Relaxed structures from a DFT study of In on Al's site in Al2O3 (R-3c)

They can include metastable forms, forms that only their symmetry keeps from distorting, and reference structures, such as a clean host or a free molecule. Many lattices were held, and may come from another functional. Learned potentials proposed many of the starting structures, and made any amorphous part.

A supercell with the defect (75 Al, 1 In and 114 O atoms, charge -1, net moment 1 μB), relaxed in HSE06:
190
Lattice="4.7596 10.9917 -4.3321 7.1393 -9.6178 -4.3321 -11.8989 -1.374 -4.3321" pbc="T T T"
Al -0.007 0 -11.072
Al -0.009 -2.74 -10.586
Al -2.382 1.363 -10.586
Al 2.378 1.368 -10.589
O -3.111 -5.389 -9.753
O -0.916 -4.142 -9.779
O -3.1 -2.866 -9.761
O 1.647 -2.856 -9.752
O -0.728 -1.252 -9.761
O -3.312 -0.004 -9.761
O 1.463 0 -9.753
O 6.218 0.004 -9.752
O -0.714 1.278 -9.779
O -3.111 2.855 -9.752
O 4.032 -1.254 -9.749
O 4.031 1.263 -9.748
O 1.652 2.839 -9.741
O -0.93 4.117 -9.748
O -3.133 5.364 -9.742
Al -4.759 -5.5 -8.904
Al 0 -5.49 -8.908
Al 2.383 -1.371 -8.904
Al 7.14 -1.372 -8.906
Al -4.764 2.75 -8.903
Al -0.005 2.745 -8.909
Al 4.758 2.745 -8.902
Al -2.427 6.854 -8.904
Al -2.38 -1.374 -8.836
Al -4.761 -8.247 -8.422
Al -2.377 -4.125 -8.435
Al 2.386 -4.116 -8.424
Al -4.764 0 -8.435
Al 0.001 0.004 -8.435
Al 4.763 0.001 -8.422
Al 9.519 0 -8.439
Al -2.388 4.125 -8.424
Al 2.373 4.094 -8.423
Al -4.77 8.254 -8.419
O -1.578 -2.682 -7.667
O -3.914 -1.414 -7.667
O -1.648 -0.025 -7.667
O -3.836 -9.621 -7.587
O -6.413 -8.361 -7.588
O -1.659 -8.355 -7.578
O -4.036 -6.772 -7.58
O 0.721 -6.753 -7.575
O -6.225 -5.514 -7.593
O -1.462 -5.502 -7.58
O 3.305 -5.479 -7.565
O -4.048 -4.263 -7.605
O 0.741 -4.247 -7.588
O 5.499 -4.227 -7.582
O -6.429 -2.64 -7.588
O 3.128 -2.633 -7.592
O 7.873 -2.633 -7.585
O 0.956 -1.374 -7.605
O 5.688 -1.373 -7.588
O 10.441 -1.373 -7.594
O -6.414 -0.104 -7.58
O 3.123 -0.109 -7.58
O 7.869 -0.112 -7.594
O -4.048 1.515 -7.605
O 0.736 1.485 -7.58
O 5.49 1.489 -7.587
O 10.246 1.485 -7.594
O 3.306 2.741 -7.578
O 8.061 2.742 -7.585
O -6.227 2.759 -7.58
O -1.452 2.765 -7.588
O -4.043 4.026 -7.592
O 0.728 4.001 -7.574
O 5.485 4.009 -7.576
O -6.414 5.613 -7.587
O -1.667 5.602 -7.565
O 3.106 5.588 -7.58
O -3.848 6.876 -7.582
O -6.416 8.135 -7.585
O -1.667 8.128 -7.574
O -4.03 9.733 -7.577
O 0.909 6.839 -7.53
Al -4.781 -2.772 -6.766
Al 0.032 -2.754 -6.765
Al -2.391 1.404 -6.766
Al -7.141 -6.88 -6.737
Al -2.39 -6.874 -6.734
Al 2.372 -6.853 -6.723
Al 4.769 -2.744 -6.738
Al 9.523 -2.742 -6.74
Al -7.138 1.385 -6.734
Al 2.388 1.368 -6.734
Al 7.143 1.368 -6.74
Al -4.768 5.502 -6.738
Al -0.011 5.481 -6.723
Al 4.757 5.493 -6.734
Al -2.381 9.622 -6.734
Al 2.384 -9.606 -6.252
Al -0.005 -5.497 -6.258
Al 4.767 -5.5 -6.257
Al -7.138 -1.369 -6.258
Al 7.15 -1.37 -6.254
Al 0.003 2.744 -6.258
Al 4.766 2.75 -6.257
Al -9.524 2.753 -6.257
Al -2.38 6.878 -6.257
Al 2.368 6.868 -6.252
Al 7.132 6.866 -6.257
Al -4.774 -5.494 -6.25
Al 2.385 -1.387 -6.25
Al -4.751 2.76 -6.25
In -2.38 -1.374 -5.901
O 4.036 -9.73 -5.425
O 1.645 -8.135 -5.399
O 6.414 -8.135 -5.42
O -0.922 -6.877 -5.413
O 3.84 -6.866 -5.405
O -3.116 -5.667 -5.405
O 1.649 -5.624 -5.408
O 6.417 -5.613 -5.417
O -5.607 -4.061 -5.433
O -0.724 -4.011 -5.417
O 4.06 -4.021 -5.41
O -3.502 -3.073 -5.399
O 1.561 -2.825 -5.432
O -8.075 -2.738 -5.409
O 6.222 -2.747 -5.42
O -10.247 -1.479 -5.399
O -5.492 -1.489 -5.417
O -0.347 -1.496 -5.399
O 4.039 -1.49 -5.416
O -7.875 0.115 -5.413
O 1.706 0.135 -5.405
O 6.39 0.116 -5.447
O -3.291 0.448 -5.399
O -10.441 1.373 -5.416
O -5.729 1.41 -5.405
O -0.923 1.379 -5.417
O 3.855 1.386 -5.409
O -7.887 2.646 -5.409
O 1.657 2.641 -5.413
O 6.407 2.641 -5.42
O -3.094 2.764 -5.433
O -5.489 4.243 -5.416
O -0.714 4.241 -5.408
O 4.029 4.234 -5.416
O -3.307 5.527 -5.41
O 1.463 5.492 -5.399
O 6.209 5.493 -5.417
O -0.734 6.759 -5.405
O 4.026 6.757 -5.42
O 1.649 8.36 -5.425
O 6.413 8.351 -5.405
O 3.834 9.614 -5.425
Al 4.761 -8.245 -4.574
Al -2.376 -4.19 -4.554
Al 2.417 -4.155 -4.572
Al -9.522 0.002 -4.57
Al -4.82 0.031 -4.554
Al 0.057 0.037 -4.554
Al 4.764 -0.003 -4.576
Al 2.383 4.123 -4.569
Al -2.37 4.171 -4.572
Al 4.757 8.243 -4.574
Al 2.376 -6.883 -4.087
Al -4.793 -2.804 -4.093
Al 4.761 -2.756 -4.092
Al 0.065 -2.749 -4.093
Al -7.161 1.393 -4.091
Al -2.411 1.431 -4.093
Al 2.407 1.383 -4.091
Al 0.014 5.5 -4.087
Al 4.757 5.499 -4.089
O -1.64 -2.872 -3.269
O -4.047 -1.265 -3.269
O -1.452 0.016 -3.269
O 3.105 5.385 -3.255
O 3.109 -5.397 -3.249
O 0.933 -4.134 -3.242
O 3.121 -2.87 -3.233
O 0.761 -1.258 -3.197
O -6.233 0.012 -3.248
O 3.31 0.004 -3.242
O -4.051 1.289 -3.197
O 0.747 1.27 -3.247
O -1.646 2.876 -3.242
O 3.113 2.867 -3.246
O 0.924 4.12 -3.244
Al -2.38 -1.374 -2.445
Al 2.398 -1.376 -2.391
Al 0.004 2.747 -2.402
Al 0.008 -0.009 -1.92
